Relaxed structures: P-43m Cu3TaS4(110) on I-42d CuInS2(110)

2 cells of Cu3TaS4(110) on 2 of CuInS2(110), with [1-10] along [1-10]; the film is strained by +1.9% and +0.9% in the plane and −0.6% along its normal. The learned potential PET-MAD placed the film on the substrate, for up to three pairs of terminations. DFT then relaxed up to 6 Å on each side of the interface, with the rest of the substrate held and the rest of the film rigid, and the same atoms of each slab alone.

The interface (54 Cu, 24 In, 88 S and 10 Ta atoms), relaxed in r2SCAN+rVV10:
176
Lattice="4.4591 6.3681 0 -9.0945 6.3681 0 0 0 56" pbc="T T F"
S 1.046 3.769 6.865
S -1.272 10.137 6.865
S -1.075 0.843 6.989
S -3.393 7.211 6.989
In -5.427 5.997 7.597
In 1.35 5.997 7.597
Cu -0.854 2.984 7.665
Cu -3.172 9.352 7.665
Cu -4.719 3.312 8.847
Cu 2.058 3.312 8.847
S -2.435 3.916 8.934
S -4.753 10.284 8.934
In -9.027 6.399 9.014
In -2.251 6.399 9.014
S -6.765 7.344 9.154
S 0.012 7.344 9.154
S -5.639 4.064 10.839
S 1.138 4.064 10.839
In -1.183 3.179 10.948
Cu -5.688 6.367 10.948
Cu 1.089 6.367 10.948
In -3.501 9.547 10.948
S -3.504 7.072 11.074
S 3.273 7.072 11.074
S -6.908 7.072 12.785
S -0.131 7.072 12.785
Cu 0 0 12.898
In -4.547 3.184 12.898
In 2.229 3.184 12.898
Cu -2.318 6.368 12.898
S -2.231 4.072 13.011
S -4.549 10.441 13.011
S -1.072 0.888 14.729
S -3.39 7.256 14.729
Cu -1.159 3.184 14.842
In -5.706 6.368 14.842
In 1.071 6.368 14.842
Cu -3.477 9.552 14.842
S 1.028 3.888 14.954
S -1.29 10.256 14.954
S -2.36 3.888 16.672
S -4.678 10.256 16.672
In 0 0 16.785
Cu -4.547 3.184 16.785
Cu 2.23 3.184 16.785
In -2.318 6.368 16.785
S -6.778 7.256 16.898
S -0.001 7.257 16.898
S -5.619 4.072 18.616
S 1.157 4.073 18.616
In -1.159 3.184 18.729
Cu -5.706 6.368 18.729
Cu 1.071 6.368 18.729
In -3.477 9.552 18.729
S -3.519 7.072 18.841
S 3.257 7.072 18.841
S -6.908 7.072 20.559
S -0.131 7.072 20.559
Cu 0 0 20.672
In -4.547 3.184 20.672
In 2.23 3.184 20.672
Cu -2.318 6.368 20.672
S -2.231 4.072 20.785
S -4.549 10.441 20.785
S -1.072 0.888 22.503
S -3.39 7.256 22.503
Cu -1.159 3.184 22.616
In -5.706 6.368 22.616
In 1.071 6.368 22.616
Cu -3.477 9.552 22.616
S 1.028 3.888 22.728
S -1.29 10.256 22.728
S -2.372 3.894 24.443
S -4.672 10.243 24.443
In -9.083 6.366 24.549
Cu -6.831 9.464 24.508
Cu -4.562 3.238 24.593
In -2.329 6.365 24.561
S -0.029 7.305 24.633
S -6.746 7.193 24.73
S 1.01 4.054 26.198
Cu 1.085 6.307 26.375
S -5.52 4.096 26.505
In -3.352 9.564 26.455
In -1.313 3.216 26.596
S -3.528 7.081 26.631
S 3.208 7.103 26.563
Cu -5.723 6.391 26.687
Cu -8.751 6.339 27.904
Cu -2.057 6.075 28.009
In -6.669 9.569 27.96
S 0.022 6.866 28.286
S -4.485 10.544 28.39
S -6.847 7.184 28.586
In -0.172 9.295 28.559
S -2.333 3.978 28.743
Cu -0.402 5.611 30.06
S -2.193 8.835 30.14
S 1.566 4.323 30.233
Cu -6.78 8.443 30.45
S -3.862 11.698 31.836
Ta -1.205 7.674 31.888
Ta -5.899 10.639 31.921
Cu -3.328 9.492 32.036
S -1.351 5.339 32.078
S 1.004 8.22 32.095
S -5.461 8.374 32.212
Cu 0.842 5.954 32.419
S -2.272 8.44 33.827
S -0.008 1.95 33.949
S 2.231 5.026 33.895
Cu -6.836 9.089 33.929
Cu -0.076 9.126 33.902
Cu -4.718 12.333 33.857
S -4.561 5.161 33.962
Cu -2.426 6.147 33.983
Cu -1.187 2.772 35.831
Ta -3.461 4.359 35.824
S -1.286 5.134 35.828
Cu -5.734 5.957 35.831
Ta -8.008 7.543 35.824
S -5.833 8.318 35.828
S 1.012 8.421 35.826
S -3.535 11.605 35.826
S -0.014 1.938 37.703
S -4.561 5.122 37.703
Cu -2.359 5.958 37.739
Cu -6.906 9.142 37.739
Cu -0.123 9.142 37.742
Cu -4.67 12.326 37.742
S 2.217 5.126 37.778
S -2.33 8.31 37.778
S -1.218 5.237 39.654
Cu 1.042 5.957 39.66
Ta -1.231 7.543 39.653
S 0.944 8.318 39.657
S -5.765 8.421 39.654
Cu -3.505 9.14 39.66
Ta -5.779 10.727 39.653
S -3.603 11.502 39.657
S 2.216 5.122 41.532
S -2.332 8.306 41.532
S -0.013 1.942 41.606
S -4.56 5.125 41.606
Cu -2.353 5.958 41.57
Cu -6.9 9.142 41.57
Cu -0.129 9.142 41.568
Cu -4.676 12.326 41.568
Cu -1.187 2.772 43.488
Ta -3.461 4.359 43.482
S -1.286 5.134 43.486
Cu -5.734 5.957 43.488
Ta -8.008 7.543 43.482
S -5.833 8.318 43.486
S 1.012 8.421 43.483
S -3.535 11.605 43.483
S -0.017 1.952 45.35
S -4.564 5.136 45.35
Cu -2.381 6.048 45.343
Cu -6.929 9.232 45.343
Cu -0.068 9.122 45.426
Cu -4.615 12.306 45.426
S 2.254 5.17 45.46
S -2.293 8.354 45.46
S -1.257 5.195 47.179
S -5.804 8.379 47.179
Cu 0.984 5.906 47.272
S 0.92 8.241 47.326
Cu -3.563 9.09 47.272
S -3.628 11.425 47.326
Ta -1.251 7.553 47.362
Ta -5.799 10.737 47.362
Cu 1.854 2.742 48.699
Cu -2.693 5.926 48.699
S 1.894 4.894 49.157
S -2.654 8.078 49.157

The strained slab of P-43m Cu3TaS4(110) alone (30 Cu, 40 S and 10 Ta atoms), relaxed in r2SCAN+rVV10:
80
Lattice="4.4591 6.3681 0 -9.0945 6.3681 0 0 0 33.6" pbc="T T F"
S 2.083 4.813 7.191
S -2.461 8.525 7.408
Cu -6.924 9.046 7.657
Cu 0.53 5.325 8.62
S -1.58 5.284 9.086
Ta -1.333 7.603 9.09
S 0.854 8.463 9.091
Ta -5.841 10.81 9.209
S -3.707 11.595 9.187
Cu -3.498 9.306 9.288
S -5.695 8.459 9.374
Cu 1.458 6.822 10.338
Cu -2.362 6.009 11.137
S -2.317 8.34 11.079
Cu -0.121 9.127 11.091
Cu -4.636 12.322 11.14
S -0.025 1.968 11.191
S -4.571 5.142 11.204
Cu -6.917 9.15 11.164
S 2.314 5.089 11.285
Cu -1.186 2.778 13.065
Ta -3.46 4.364 13.059
S -1.284 5.139 13.063
Cu -5.733 5.962 13.065
Ta -8.007 7.548 13.059
S -5.831 8.323 13.063
S 1.013 8.426 13.06
S -3.534 11.61 13.06
S -0.012 1.943 14.938
S -4.56 5.127 14.938
S 2.218 5.131 15.012
Cu -2.357 5.963 14.973
S -2.329 8.315 15.012
Cu -6.904 9.147 14.973
Cu -0.122 9.147 14.976
Cu -4.669 12.331 14.976
S -1.216 5.242 16.888
Cu 1.044 5.962 16.894
Ta -1.23 7.548 16.887
S 0.945 8.323 16.891
S -5.763 8.426 16.888
Cu -3.504 9.146 16.894
Ta -5.777 10.732 16.887
S -3.602 11.507 16.891
S -0.011 1.947 18.841
S -4.559 5.131 18.841
S 2.217 5.127 18.766
Cu -2.351 5.963 18.804
S -2.33 8.311 18.766
Cu -6.898 9.147 18.804
Cu -0.128 9.147 18.802
Cu -4.675 12.331 18.802
Cu -1.186 2.778 20.723
Ta -3.46 4.364 20.716
S -1.284 5.139 20.72
Cu -5.733 5.962 20.723
Ta -8.007 7.548 20.716
S -5.831 8.323 20.72
S 1.013 8.426 20.717
S -3.534 11.61 20.717
S -0.015 1.957 22.584
S -4.563 5.141 22.584
Cu -2.38 6.053 22.577
Cu -6.927 9.237 22.577
S 2.256 5.176 22.694
S -2.292 8.36 22.694
Cu -0.066 9.127 22.66
Cu -4.614 12.311 22.66
S -1.256 5.2 24.413
S -5.803 8.384 24.413
Cu 0.985 5.912 24.506
Cu -3.562 9.096 24.506
Ta -1.25 7.558 24.596
S 0.921 8.247 24.56
Ta -5.797 10.742 24.596
S -3.626 11.431 24.56
Cu 1.855 2.747 25.933
Cu -2.692 5.931 25.933
S 1.895 4.9 26.391
S -2.652 8.084 26.391
